Relaxed surfaces of NiSi (P213)

Miller indices refer to the conventional cell with roughly a = 4.5 Å. A slab's termination, or an adsorbate's site, needn't be the most stable one. Unless it was free, the lattice is the bulk crystal's, which may come from another functional.

A (100) slab with H added as an adsorbate (HNi16Si16), relaxed in RPBE with the first 16 atoms held:
33
Lattice="4.5491 4.5491 0 -4.5491 4.5491 0 0 0 21.7272" pbc="T T F"
Si 0.462 2.651 5.731
Si 0.462 7.2 5.731
Ni -1.776 6.313 5.954
Ni 2.773 6.313 5.954
Si -1.783 4.034 6.351
Si 2.766 4.034 6.351
Ni -4.041 4.987 6.703
Ni 0.508 4.987 6.703
Si 1.813 1.902 8.033
Si 1.813 6.451 8.033
Ni -0.457 2.805 8.067
Ni -0.457 7.354 8.067
Si -0.44 0.482 8.872
Si -0.44 5.031 8.872
Ni -2.728 4.123 8.994
Ni 1.822 4.123 8.994
Ni -1.824 1.843 10.224
Si 0.435 2.746 10.347
Ni -1.831 6.392 10.269
Si 0.437 7.325 10.354
Ni 0.43 0.535 11.229
Si -1.792 4.161 11.164
Si 2.708 4.163 11.169
Ni 0.462 5.099 11.162
Ni -0.492 2.722 12.514
Ni -0.486 7.326 12.537
Si -2.694 6.343 12.796
Si 1.783 6.32 12.899
Ni -2.717 4.057 13.232
Ni 1.761 4.047 13.251
Si -0.45 4.95 13.508
Si 4.002 4.969 13.543
H -0.199 0.696 14.989

A (100) slab with H added as an adsorbate (HNi16Si16), relaxed in RPBE with the first 16 atoms held:
33
Lattice="4.5491 4.5491 0 -4.5491 4.5491 0 0 0 21.7272" pbc="T T F"
Si 0.462 2.651 5.731
Si 0.462 7.2 5.731
Ni -1.776 6.313 5.954
Ni 2.773 6.313 5.954
Si -1.783 4.034 6.351
Si 2.766 4.034 6.351
Ni -4.041 4.987 6.703
Ni 0.508 4.987 6.703
Si 1.813 1.902 8.033
Si 1.813 6.451 8.033
Ni -0.457 2.805 8.067
Ni -0.457 7.354 8.067
Si -0.44 0.482 8.872
Si -0.44 5.031 8.872
Ni -2.728 4.123 8.994
Ni 1.822 4.123 8.994
Ni -1.831 1.837 10.243
Ni -1.817 6.4 10.245
Si 0.447 2.746 10.332
Si 0.429 7.297 10.35
Ni 0.462 0.519 11.162
Si -1.834 4.165 11.153
Si 2.736 4.152 11.21
Ni 0.447 5.061 11.189
Ni -0.517 2.734 12.476
Ni -0.48 7.269 12.566
Si 1.845 6.376 12.726
Si 1.751 1.815 12.896
Ni -2.751 4.083 13.261
Ni 1.751 4.114 13.294
Si -0.513 4.972 13.454
Si 4.109 4.969 13.511
H 0.621 4.71 14.589
